Relaxed point defects in LaPrMg4 (P4/nmm)

Each is one defect in a periodic cell, named by the atoms that it adds and removes. Nearby atoms may have rearranged, and its site needn't be the most stable one. Unless it was free, the lattice is the bulk crystal's, which may come from another functional.

One interstitial H atom (HLa2Mg8Pr2, net moment 0.6 μB), relaxed in r2SCAN with the lattice free:
13
Lattice="5.2616 0 0 0 5.2616 0.0001 0 -0.0002 11.879" pbc="T T T"
H 1.329 3.866 0.078
La 3.96 3.866 0.314
Mg 3.96 1.236 2.28
Mg 1.329 3.866 2.362
Pr 1.329 1.236 4.164
Mg 3.96 3.866 4.18
Mg 3.96 1.235 6.017
Mg 1.329 3.866 6.017
Mg 1.329 1.235 7.855
Pr 3.96 3.866 7.87
Mg 1.329 3.866 9.672
Mg 3.96 1.235 9.755
La 1.329 1.235 11.72
